Relaxed surfaces of CsCu3Mn2Co4O12 (C2/m)

Miller indices refer to the conventional cell with roughly a = 4.9 Å, b = 8.5 Å, c = 12.9 Å, beta = 90.1°. A slab's termination, or an adsorbate's site, needn't be the most stable one. Unless it was free, the lattice is the bulk crystal's, which may come from another functional.

A (001) slab (8 Co, 2 Cs, 6 Cu, 4 Mn and 24 O atoms, net moment 12 μB), relaxed in r2SCAN+U:
44
Lattice="4.9116 0 0 0 8.4944 0 0 0 29.1823" pbc="T T F"
Cs 0.128 0 8.503
O 4.09 4.247 10.749
O 1.664 0 10.794
O 4.094 1.391 10.778
O 1.627 2.819 10.757
O 1.627 5.676 10.757
O 4.094 7.103 10.778
Mn 0.811 4.247 11.641
Mn 3.281 0 11.733
Co 3.27 2.837 11.717
Co 3.27 5.658 11.717
Co 0.824 1.423 11.753
Co 0.824 7.071 11.753
O 4.907 2.838 12.721
O 2.455 4.247 12.707
O 4.907 5.657 12.721
O 0.005 0 12.764
O 2.457 1.428 12.751
O 2.457 7.066 12.751
Cu 0 0 14.621
Cu 2.457 1.428 14.607
Cu 4.911 2.819 14.575
Cu 2.456 4.247 14.562
Cu 4.911 5.676 14.575
Cu 2.457 7.066 14.607
O 4.911 2.819 16.431
O 2.45 4.247 16.418
O 4.911 5.676 16.431
O 0.001 0 16.476
O 2.46 1.409 16.461
O 2.46 7.085 16.461
Co 1.632 2.824 17.429
Mn 4.086 4.247 17.449
Co 1.632 5.671 17.429
Mn 1.645 0 17.542
Co 4.097 1.41 17.465
Co 4.097 7.084 17.465
O 3.278 0 18.433
O 0.828 1.429 18.425
O 3.273 2.856 18.404
O 0.792 4.247 18.388
O 3.273 5.638 18.404
O 0.828 7.066 18.425
Cs 2.328 4.247 20.679

A (13-2) slab (20 Co, 5 Cs, 15 Cu, 10 Mn and 60 O atoms, net moment 30 μB), relaxed in r2SCAN+U:
110
Lattice="8.504 0 0 -0.1853 13.671 0 0 0 26.8758" pbc="T T F"
O 1.418 0.781 8.226
O 4.234 0.766 8.187
O 7.103 0.767 8.177
Mn 5.666 1.923 8.632
O 4.041 8.675 8.648
O 6.898 8.679 8.62
Co -0.001 1.904 8.674
Co 2.836 1.914 8.673
Cs 8.276 6.025 8.747
O 1.243 8.657 8.658
Cu 1.229 12.777 8.941
Cu 4.054 12.769 8.932
Cu 6.913 12.772 8.917
O 1.41 3.149 9.013
O 4.25 3.135 8.993
O 7.093 3.142 8.982
Co 5.495 9.731 9.126
Co 8.301 9.727 9.133
Mn 2.642 9.648 9.176
O 1.23 11.016 9.499
O 4.059 11.014 9.502
O 6.899 11.019 9.506
O -0.003 1.68 10.565
O 2.837 1.678 10.563
O 5.673 1.682 10.603
Co 4.255 2.914 10.901
Co 7.088 2.92 10.901
Mn 1.417 2.981 10.886
Cs 4.189 6.73 10.929
O 2.645 9.461 11.006
O 5.491 9.478 11.025
O 8.311 9.479 11.025
Cu -0.182 13.614 11.185
Cu 2.655 13.607 11.168
Cu 5.476 13.626 11.223
O 0.009 4.134 11.281
O 2.826 4.119 11.286
O 5.675 4.126 11.296
Mn 6.898 10.627 11.422
Co 1.233 10.669 11.402
Co 4.064 10.665 11.407
O 2.65 11.881 11.814
O 5.477 11.883 11.823
O 8.323 11.885 11.824
O 1.419 2.61 12.787
O 4.252 2.608 12.79
O 7.096 2.607 12.785
Co 0.004 3.842 13.172
Co 2.839 3.842 13.175
Mn 5.673 3.884 13.156
O 1.244 10.363 13.289
O 4.059 10.357 13.293
O 6.902 10.355 13.281
Cu 1.412 0.864 13.446
Cu 4.255 0.86 13.438
Cu 7.099 0.857 13.429
Cs -0.089 7.696 13.438
O 1.423 5.037 13.595
O 4.266 5.035 13.583
O 7.081 5.029 13.587
Mn 2.652 11.508 13.72
Co 5.486 11.55 13.701
Co 8.321 11.55 13.704
O 1.229 12.785 14.09
O 4.073 12.784 14.086
O 6.906 12.782 14.089
O 0.002 3.507 15.052
O 2.849 3.509 15.052
O 5.675 3.511 15.062
Co 4.261 4.727 15.469
Co 7.092 4.724 15.474
Mn 1.427 4.765 15.454
O 2.65 11.266 15.58
O 5.499 11.273 15.59
O 8.316 11.258 15.594
Cu 0.003 1.778 15.691
Cu 2.849 1.766 15.653
Cu 5.67 1.785 15.708
O 0.014 5.913 15.85
O 2.834 5.914 15.85
O 5.68 5.932 15.87
Cs 4.136 8.662 15.947
Mn 6.908 12.411 15.99
Co 1.237 12.472 15.975
Co 4.07 12.478 15.975
O 0.009 0.041 16.311
O 2.837 0.039 16.273
O 5.673 0.043 16.313
O 1.426 4.373 17.369
O 4.266 4.378 17.374
O 7.095 4.376 17.377
Co 0.025 5.665 17.743
Co 2.83 5.661 17.75
Mn 5.683 5.744 17.7
Cu 4.271 2.623 17.944
Cu 7.096 2.615 17.935
O 6.915 12.243 17.862
O 1.232 12.25 17.894
O 4.075 12.257 17.883
Cu 1.412 2.62 17.958
Cs 0.049 9.367 18.129
O 4.284 6.717 18.227
O 7.082 6.736 18.218
Co -0.178 13.488 18.202
Mn 2.659 13.469 18.244
Co 5.489 13.478 18.203
O 1.428 6.713 18.255
O 7.092 0.94 18.65
O 1.408 0.954 18.699
O 4.277 0.955 18.689

A (13-2) slab (20 Co, 5 Cs, 15 Cu, 10 Mn and 60 O atoms, net moment 30 μB), relaxed in r2SCAN+U:
110
Lattice="8.504 0 0 -0.1853 13.671 0 0 0 26.8758" pbc="T T F"
O 1.416 0.8 8.229
O 4.262 0.783 8.24
O 7.072 0.784 8.23
O 4.041 8.663 8.646
O 6.901 8.665 8.618
Co 0 1.916 8.679
Co 2.832 1.926 8.679
Mn 5.664 1.911 8.721
Cs 8.286 6.047 8.73
O 1.245 8.648 8.651
Cu 1.228 12.779 8.943
Cu 6.91 12.763 8.938
O 4.264 3.141 8.995
O 7.075 3.147 8.983
O 1.409 3.158 9.019
Cu 4.057 12.759 8.951
Co 5.498 9.718 9.124
Co 8.302 9.719 9.129
Mn 2.644 9.639 9.173
O 1.231 11.009 9.496
O 4.064 10.998 9.503
O 6.901 11.003 9.507
O -0.006 1.689 10.568
O 2.836 1.686 10.567
O 5.671 1.689 10.567
Co 4.247 2.928 10.908
Co 7.092 2.935 10.907
Mn 1.415 2.983 10.894
Cs 4.193 6.743 10.935
O 2.646 9.452 11.005
O 5.494 9.467 11.031
O 8.314 9.47 11.027
Cu 2.653 13.602 11.149
Cu 5.476 13.594 11.148
Cu -0.181 13.608 11.165
O 0.005 4.138 11.287
O 2.826 4.123 11.292
O 5.672 4.131 11.302
Mn 6.901 10.617 11.417
Co 1.235 10.663 11.395
Co 4.066 10.654 11.402
O 2.653 11.877 11.809
O 5.478 11.876 11.818
O 8.325 11.881 11.819
O 1.418 2.611 12.792
O 4.253 2.608 12.789
O 7.091 2.607 12.784
Co 0.002 3.844 13.18
Co 2.836 3.844 13.182
Mn 5.671 3.889 13.167
O 1.246 10.361 13.287
O 4.062 10.354 13.292
O 6.905 10.355 13.281
Cu 1.41 0.865 13.449
Cu 4.255 0.86 13.438
Cu 7.1 0.856 13.427
Cs -0.089 7.696 13.438
O 1.42 5.037 13.595
O 4.263 5.038 13.584
O 7.079 5.031 13.589
Mn 2.654 11.503 13.709
Co 5.489 11.548 13.694
Co 8.323 11.548 13.696
O 1.234 12.785 14.092
O 4.072 12.784 14.087
O 6.907 12.781 14.084
O 0 3.511 15.057
O 2.847 3.516 15.057
O 5.672 3.515 15.066
Co 4.259 4.738 15.473
Co 7.09 4.729 15.48
Mn 1.424 4.775 15.459
O 2.653 11.261 15.574
O 5.499 11.269 15.583
O 8.32 11.254 15.589
Cu 0.002 1.784 15.71
Cu 2.849 1.798 15.728
Cu 5.672 1.79 15.726
O 0.011 5.922 15.849
O 2.831 5.925 15.845
O 5.68 5.94 15.871
Cs 4.132 8.649 15.941
Mn 6.91 12.409 15.982
Co 1.233 12.457 15.968
Co 4.078 12.464 15.967
O 0.012 0.032 16.307
O 2.839 0.032 16.309
O 5.674 0.035 16.309
O 1.424 4.389 17.369
O 4.262 4.394 17.373
O 7.094 4.383 17.379
Co 0.023 5.673 17.747
Mn 5.681 5.753 17.702
Co 2.827 5.674 17.751
Cu 1.415 2.629 17.938
Cu 4.268 2.633 17.925
Cu 7.097 2.613 17.933
O 1.25 12.245 17.893
O 6.916 12.234 17.856
O 4.061 12.251 17.881
Cs 0.039 9.345 18.146
O 4.284 6.729 18.23
O 7.08 6.744 18.224
Co -0.179 13.476 18.196
Mn 2.661 13.481 18.155
Co 5.493 13.466 18.197
O 1.425 6.727 18.258
O 1.439 0.937 18.646
O 4.249 0.938 18.636
O 7.094 0.921 18.647

A (100) slab (20 Co, 5 Cs, 15 Cu, 10 Mn and 60 O atoms, net moment 30 μB), relaxed in r2SCAN+U:
110
Lattice="8.4944 0 0 0 12.8042 0 0 0 29.3708" pbc="T T F"
O 0 3.848 8.228
O 2.831 3.964 8.293
O 5.663 3.964 8.293
Co 1.416 3.081 9.065
Co 7.079 3.081 9.065
Mn 4.247 3.219 9.07
Cs 0 6.426 9.483
O 0 11.111 9.714
O 2.809 11.139 9.688
O 5.685 11.139 9.688
O 0 1.98 9.838
O 2.836 2.003 9.822
O 5.659 2.003 9.822
Cu 0 0.127 9.851
Cu 2.804 0.157 9.853
Cu 5.69 0.157 9.853
Co 1.416 10.208 10.511
Mn 4.247 10.197 10.481
Co 7.078 10.208 10.511
O 1.403 3.947 10.764
O 4.247 3.942 10.759
O 7.091 3.947 10.764
O 0 9.12 11.218
O 2.832 9.127 11.196
O 5.663 9.127 11.196
Co 2.831 2.936 11.512
Co 5.663 2.936 11.512
Mn 0 2.969 11.515
Cs 4.247 6.494 12.144
Cu 1.431 0.063 12.24
Cu 7.063 0.063 12.24
O 1.414 11.018 12.233
O 7.08 11.018 12.233
Cu 4.247 0.07 12.251
O 1.421 1.911 12.298
O 4.247 1.917 12.289
O 7.073 1.911 12.298
O 4.247 11.036 12.28
Mn 0 9.884 12.949
Co 2.83 9.955 12.949
Co 5.664 9.955 12.949
O 0 3.816 13.184
O 2.839 3.835 13.201
O 5.656 3.835 13.201
O 1.409 8.924 13.697
O 4.247 8.945 13.715
O 7.085 8.924 13.697
Co 1.418 2.828 13.972
Co 7.077 2.828 13.972
Mn 4.247 2.878 13.973
O 0 10.849 14.632
O 2.826 10.851 14.637
O 5.669 10.851 14.637
O 0 1.785 14.738
O 2.826 1.783 14.734
O 5.669 1.783 14.734
Cs 0 6.317 14.685
Cu 0 12.719 14.685
Cu 2.815 12.719 14.685
Cu 5.679 12.719 14.685
Co 1.418 9.807 15.398
Mn 4.247 9.756 15.398
Co 7.077 9.807 15.398
O 1.409 3.71 15.674
O 4.247 3.69 15.655
O 7.085 3.71 15.674
O 0 8.818 16.187
O 2.839 8.8 16.17
O 5.656 8.8 16.17
Co 2.83 2.679 16.422
Co 5.664 2.679 16.422
Mn 0 2.75 16.422
O 1.414 1.617 17.138
O 4.247 1.599 17.09
O 7.08 1.617 17.138
O 1.421 10.724 17.073
O 4.247 10.717 17.082
O 7.073 10.724 17.073
Cu 1.431 12.572 17.131
Cu 4.247 12.564 17.12
Cu 7.063 12.572 17.131
Cs 4.247 6.14 17.227
Mn 0 9.665 17.856
Co 2.831 9.699 17.859
Co 5.663 9.699 17.859
O 0 3.514 18.153
O 2.832 3.507 18.175
O 5.663 3.507 18.175
O 1.403 8.687 18.607
O 4.247 8.693 18.611
O 7.091 8.687 18.607
Co 1.416 2.427 18.859
Mn 4.247 2.438 18.89
Co 7.078 2.427 18.859
O 2.836 10.632 19.549
O 5.659 10.632 19.549
O 0 10.654 19.532
Cu 0 12.507 19.52
Cu 2.804 12.477 19.518
Cu 5.69 12.477 19.518
O 0 1.524 19.656
O 2.809 1.496 19.683
O 5.685 1.496 19.683
Cs 0 6.209 19.887
Mn 4.247 9.415 20.301
Co 1.416 9.553 20.306
Co 7.079 9.553 20.306
O 2.831 8.67 21.078
O 5.663 8.67 21.078
O 0 8.787 21.142

A (130) slab (20 Co, 5 Cs, 15 Cu, 10 Mn and 60 O atoms, net moment 34 μB), relaxed in r2SCAN+U:
110
Lattice="8.504 0 0 -0.1917 12.8028 0 0 0 29.5434" pbc="T T F"
O 5.521 8.94 8.192
O 2.608 9.018 8.178
O 8.301 8.893 8.288
Co 4.042 9.717 9.012
Mn 6.878 9.626 9.088
Co 1.229 9.746 9.084
Cs -0.025 6.312 9.706
O -0.017 1.659 9.789
O 2.872 1.655 9.792
O 5.681 1.648 9.854
O 2.645 10.79 9.889
O 5.457 10.778 9.862
O 8.295 10.796 9.871
Cu 2.655 12.637 9.932
Cu 5.479 12.627 9.935
Cu 8.291 12.639 9.931
Mn 1.431 2.582 10.608
Co 4.265 2.555 10.65
Co 7.095 2.553 10.652
O 6.891 8.806 10.739
O 1.226 8.828 10.754
O 4.039 8.797 10.832
O 0.008 3.629 11.351
O 2.849 3.621 11.361
O 5.68 3.622 11.391
Co 5.468 9.802 11.538
Co 8.305 9.812 11.534
Mn 2.65 9.756 11.553
Cs 4.132 6.261 12.303
O 1.211 10.814 12.346
O 4.063 10.811 12.348
O 6.89 10.813 12.331
Cu 4.064 12.66 12.33
Cu 6.91 12.661 12.312
O 1.428 1.69 12.413
O 4.263 1.704 12.354
O 7.106 1.707 12.355
Cu 1.217 12.659 12.376
Co 0.018 2.764 13.089
Co 2.845 2.756 13.093
Mn 5.687 2.814 13.099
O 2.631 8.871 13.205
O 5.485 8.877 13.211
O 8.299 8.883 13.199
O 1.433 3.769 13.877
O 4.277 3.757 13.866
O 7.09 3.767 13.86
Mn 6.889 9.819 14
Co 1.221 9.863 13.998
Co 4.056 9.861 14.001
O 0.012 1.829 14.759
O 2.856 1.826 14.764
O 5.686 1.825 14.764
Cs -0.089 6.359 14.772
O 2.639 10.893 14.78
O 5.469 10.892 14.78
O 8.313 10.889 14.784
Cu -0.185 12.76 14.772
Cu 2.655 12.762 14.763
Cu 5.479 12.759 14.781
Mn 1.436 2.899 15.543
Co 4.269 2.857 15.542
Co 7.104 2.855 15.545
O 6.892 8.949 15.666
O 1.235 8.951 15.683
O 4.048 8.961 15.677
O 0.026 3.835 16.345
O 2.84 3.841 16.333
O 5.694 3.847 16.338
Mn 2.638 9.904 16.444
Co 5.481 9.962 16.45
Co 8.307 9.955 16.455
O 6.897 11.028 17.13
Cu 1.415 0.057 17.232
Cu 4.261 0.059 17.214
Cu 7.108 0.059 17.167
O 1.435 1.905 17.212
O 4.262 1.907 17.195
O 7.114 1.904 17.198
Cs 4.193 6.457 17.241
O 1.219 11.011 17.188
O 4.062 11.014 17.189
Co 0.02 2.906 18.009
Co 2.857 2.916 18.006
Mn 5.675 2.963 17.99
O 2.645 9.096 18.153
O 5.476 9.097 18.183
O 8.317 9.09 18.192
O 4.286 3.921 18.711
O 1.434 3.912 18.805
O 7.1 3.89 18.789
Mn 6.894 10.137 18.935
Co 1.23 10.165 18.891
Co 4.06 10.163 18.893
Cu 0.034 0.079 19.612
Cu 2.846 0.091 19.609
Cu 5.67 0.081 19.611
O 0.031 1.922 19.673
O 2.868 1.94 19.682
O 5.68 1.929 19.654
O 2.644 11.07 19.69
Cs 8.35 6.406 19.837
O -0.162 11.059 19.755
O 5.453 11.063 19.752
Co 4.283 3.001 20.531
Co 7.096 2.972 20.459
Mn 1.447 3.092 20.455
O 0.024 3.825 21.255
O 5.717 3.7 21.366
O 2.804 3.778 21.352

A (13-1) slab (20 Co, 5 Cs, 15 Cu, 10 Mn and 60 O atoms, net moment 33.2 μB), relaxed in r2SCAN+U with the first 38 atoms held:
110
Lattice="8.504 0 0 4.0635 13.0149 0 0 0 28.1662" pbc="T T F"
Co 4.259 3.84 12.098
Co 7.092 3.84 12.1
Mn 1.424 3.886 12.091
O 4.073 12.073 12.146
O 6.906 12.072 12.14
O 9.737 12.074 12.146
O 2.831 4.933 12.724
O 5.677 4.94 12.737
O 8.519 4.938 12.725
Cs 4.166 7.611 13.016
O 5.5 10.289 13.308
O 8.317 10.284 13.307
O 11.158 10.282 13.295
O 4.258 3.15 13.886
O 7.099 3.149 13.886
O 1.426 3.15 13.892
Mn 6.907 11.336 13.941
Co 4.073 11.383 13.934
Co 9.743 11.383 13.932
Cu 1.42 1.327 14.234
Cu 4.262 1.325 14.222
Cu 7.103 1.322 14.21
Co 2.843 4.281 14.513
Mn 5.679 4.328 14.504
Co 8.514 4.281 14.511
O 5.488 12.515 14.559
O 8.329 12.514 14.559
O 11.161 12.514 14.553
O 4.27 5.38 15.138
O 7.087 5.375 15.137
O 9.932 5.382 15.15
Cs 8.421 8.053 15.429
O 4.068 10.726 15.72
O 6.91 10.724 15.708
O 9.755 10.731 15.721
O 2.85 3.59 16.299
O 5.681 3.592 16.305
O 8.513 3.591 16.299
Cs 3.987 6.994 8.441
O 11.156 9.496 8.42
O 8.3 9.44 8.49
O 5.498 9.456 8.462
O 4.223 2.228 9.006
O 7.124 2.234 8.997
O 1.423 2.233 9.071
Co 4.055 10.447 9.112
Co 9.75 10.431 9.115
Mn 6.906 10.334 9.15
Cu 7.108 0.461 9.448
Cu 1.422 0.45 9.465
Cu 4.239 0.45 9.457
Mn 5.674 3.293 9.645
Co 2.838 3.254 9.716
Co 8.509 3.257 9.712
O 5.491 11.629 9.705
O 8.315 11.624 9.703
O 11.153 11.636 9.712
O 4.246 4.436 10.248
O 1.423 4.434 10.281
O 7.098 4.428 10.252
Cs 8.37 7.147 10.607
O 4.063 9.838 10.926
O 6.899 9.829 10.917
O 9.747 9.841 10.935
O 2.844 2.689 11.53
O 8.508 2.69 11.528
Co 5.488 10.948 11.513
Co 8.321 10.947 11.516
Mn 11.155 10.907 11.522
O 5.675 2.685 11.6
Cu 2.855 0.866 11.792
Cu 8.506 0.869 11.806
Cu 5.668 0.88 11.867
Co 5.487 11.818 16.334
Co 8.334 11.821 16.337
Mn 11.163 11.773 16.339
Cu 2.857 1.787 16.645
Cu 5.675 1.784 16.641
Cu 8.515 1.781 16.628
Co 4.263 4.715 16.928
Co 7.107 4.722 16.932
Mn 9.916 4.774 16.916
O 4.081 12.972 16.911
O 6.91 12.967 16.915
O 9.742 12.974 16.916
O 2.838 5.808 17.547
O 8.528 5.839 17.461
O 5.684 5.823 17.57
O 11.167 11.238 18.15
Cs 4.119 8.528 18.19
O 5.502 11.242 18.181
O 8.316 11.244 18.173
O 1.397 4.019 18.74
O 4.262 4.01 18.727
O 7.127 4.024 18.74
Co 4.074 12.397 18.721
Mn 6.916 12.392 18.678
Co 9.746 12.381 18.721
Cu 1.412 2.188 18.989
Cu 4.268 2.181 18.971
Cu 7.111 2.183 18.978
Co 2.835 5.168 19.339
Mn 5.671 5.261 19.316
O 1.443 0.397 19.379
O 4.253 0.392 19.375
O 7.098 0.393 19.37
Co 8.511 5.238 19.424
O 4.268 6.117 20.014
O 9.929 6.046 20.105
O 7.068 6.066 20.128

A (20-1) slab (20 Co, 5 Cs, 15 Cu, 10 Mn and 60 O atoms, net moment 32 μB), relaxed in r2SCAN+U with the first 59 atoms held:
110
Lattice="8.4944 0 0 -4.2472 12.9959 0 0 0 30.6227" pbc="T T F"
O 0 2.672 12.569
O 2.828 2.672 12.574
O 5.667 2.672 12.574
O -2.838 9.932 12.74
O 2.838 9.932 12.74
O 0 9.939 12.756
Cu 0 0.845 12.892
Cu 2.817 0.845 12.892
Cu 5.677 0.845 12.892
O 4.247 4.746 13.028
O -1.409 4.753 13.044
O 1.409 4.753 13.044
O -1.42 12.013 13.21
O 1.42 12.013 13.21
O 4.247 12.013 13.215
Co 2.83 3.939 14.012
Co 5.664 3.939 14.012
Mn 0 3.986 14.005
Cs 4.247 7.554 14.102
Mn 0 11.121 14.199
Co -2.83 11.168 14.191
Co 2.83 11.168 14.191
O 1.42 3.094 14.993
O 4.247 3.094 14.988
O 7.075 3.094 14.993
O -1.409 10.354 15.16
O 1.409 10.354 15.16
O 4.247 10.362 15.175
Cu 1.43 1.267 15.311
Cu 4.247 1.267 15.311
Cu 7.065 1.267 15.311
O 0 5.168 15.448
O 2.838 5.175 15.463
O 5.656 5.175 15.463
O -2.828 12.435 15.63
O 0 12.435 15.635
O 2.828 12.435 15.63
Co -1.417 4.362 16.431
Co 1.417 4.362 16.431
Mn 4.247 4.408 16.424
Cs 0 7.976 16.521
Mn 4.247 11.544 16.618
Co -1.417 11.59 16.611
Co 1.417 11.59 16.611
O 0 3.517 17.407
O 2.828 3.517 17.412
O 5.667 3.517 17.412
O -2.838 10.776 17.579
O 0 10.784 17.594
O 2.838 10.776 17.579
Cu 0 1.689 17.731
Cu 2.817 1.689 17.731
Cu 5.677 1.689 17.731
O -1.409 5.598 17.882
O 1.409 5.598 17.882
O 4.247 5.59 17.867
O -1.42 12.857 18.049
O 1.42 12.857 18.049
O 4.247 12.857 18.054
O 4.247 3.454 8.121
O 1.42 3.673 8.202
O 7.075 3.673 8.202
Cs 4.247 6.106 8.357
Co 2.834 2.976 9.177
Co 5.661 2.976 9.177
Mn 0 3.173 9.152
O 4.247 2.131 10.211
O 1.399 2.157 10.184
O 7.095 2.157 10.184
Cu 1.424 0.336 10.562
Cu 4.247 0.312 10.573
Cu 7.07 0.336 10.562
O 0 4.299 10.615
O 2.846 4.281 10.602
O 5.648 4.281 10.602
O -2.798 11.489 10.718
O 2.798 11.489 10.718
O 0 11.484 10.778
Co 1.416 3.483 11.582
Mn 4.247 3.528 11.577
Co 7.078 3.483 11.582
Mn 4.247 10.736 11.703
Cs 0 7.037 11.824
Co -1.422 10.801 11.769
Co 1.422 10.801 11.769
Co 2.828 4.726 18.851
Co 5.666 4.726 18.851
Mn 0 4.76 18.89
Co -2.829 12.044 19.031
Mn 0 11.987 19.041
Co 2.829 12.044 19.031
Cs 4.247 8.503 19.077
O 4.247 4.025 19.83
O 1.437 4.013 19.868
O 7.057 4.013 19.868
O -1.415 11.238 19.992
O 1.415 11.238 19.992
O 4.247 11.244 20.008
Cu 1.449 2.178 20.07
Cu 4.247 2.198 20.057
Cu 7.046 2.178 20.07
O 4.247 0.372 20.44
O 1.424 0.356 20.455
O 7.071 0.356 20.455
Co -1.426 12.455 21.423
Co 1.426 12.455 21.423
Mn 4.247 12.359 21.462
O -2.827 11.844 22.404
O 2.827 11.844 22.404
O 0 11.974 22.396

A (131) slab (20 Co, 5 Cs, 15 Cu, 10 Mn and 60 O atoms, net moment 32 μB), relaxed in r2SCAN+U with the first 59 atoms held:
110
Lattice="8.504 0 0 4.0571 13.0565 0 0 0 30.7247" pbc="T T F"
O 5.475 10.755 12.596
O 8.316 10.755 12.595
O 11.148 10.757 12.589
O 2.825 3.425 12.899
O 5.671 3.427 12.913
O 8.512 3.43 12.902
Cu 11.154 12.577 12.945
O 4.055 8.664 13.012
O 6.897 8.666 13.001
O 9.742 8.668 13.015
Cu 5.471 12.572 12.969
Cu 8.312 12.575 12.957
O 1.419 1.337 13.325
O 4.252 1.339 13.319
O 7.092 1.338 13.318
Mn 11.15 9.407 13.991
Co 5.482 9.453 14
Co 8.315 9.453 14.002
Cs 4.159 5.806 14.16
Co 2.837 2.158 14.32
Mn 5.673 2.205 14.328
Co 8.507 2.159 14.318
O 4.067 10.273 15
O 6.899 10.275 14.994
O 9.73 10.274 15.001
O 1.422 2.946 15.319
O 4.263 2.948 15.307
O 7.08 2.944 15.304
O 2.648 8.184 15.406
O 5.494 8.186 15.421
O 8.311 8.182 15.418
Cu 4.064 12.093 15.362
Cu 6.905 12.096 15.35
Cu 9.726 12.091 15.374
O 2.844 0.856 15.724
O 5.674 0.855 15.73
O 8.507 0.857 15.725
Mn 6.901 8.925 16.396
Co 4.067 8.971 16.407
Co 9.737 8.971 16.405
Cs 8.415 5.324 16.565
Mn 1.424 1.723 16.734
Co 4.259 1.677 16.723
Co 7.092 1.677 16.725
O 5.481 9.792 17.406
O 8.322 9.791 17.405
O 11.155 9.793 17.4
O 2.831 2.462 17.709
O 5.677 2.464 17.724
O 8.519 2.466 17.712
O 4.062 7.7 17.823
O 6.903 7.703 17.811
O 9.749 7.705 17.826
Cu 5.477 11.609 17.78
Cu 8.319 11.612 17.768
Cu 11.16 11.614 17.756
O 1.426 0.373 18.136
O 4.258 0.375 18.13
O 7.099 0.375 18.129
Cs 5.535 7.613 7.629
O 4.052 9.908 8.181
O 9.741 9.885 8.178
O 6.876 9.968 8.154
Mn 11.126 10.359 9.179
Co 5.481 10.533 9.198
Co 8.299 10.471 9.183
O 4.042 11.338 10.224
O 6.902 11.341 10.232
O 9.727 11.314 10.212
Cu 2.86 0.1 10.638
Cu 8.481 0.089 10.642
O 5.487 9.2 10.585
O 8.3 9.174 10.616
O 11.147 9.184 10.59
Cu 5.67 0.067 10.651
O 2.868 1.932 10.841
O 8.472 1.927 10.845
O 5.671 1.89 10.914
Mn 6.891 9.927 11.575
Co 4.058 9.964 11.584
Co 9.732 9.965 11.587
Mn 1.42 2.643 11.855
Co 4.251 2.584 11.906
Co 7.088 2.58 11.909
Cs 8.408 6.372 11.953
Mn 2.651 8.51 18.846
Co 5.486 8.546 18.813
Co 8.322 8.543 18.817
Co 2.851 1.166 19.129
Mn 5.685 1.234 19.147
Co 8.502 1.178 19.142
Cs 4.218 4.707 19.114
O 4.09 9.227 19.85
O 6.903 9.234 19.804
O 9.718 9.226 19.851
O 4.274 1.955 20.079
O 7.081 1.98 20.09
Cu 4.075 11.062 20.091
Cu 6.905 11.05 20.07
Cu 9.731 11.054 20.106
O 1.435 1.927 20.153
O 4.043 12.874 20.524
O 6.917 12.862 20.494
O 9.775 12.863 20.547
Mn 1.469 0.722 21.524
Co 4.288 0.588 21.598
Co 7.124 0.686 21.66
O 5.757 1.022 22.648
O 2.856 1.091 22.57
O 8.552 1.126 22.601
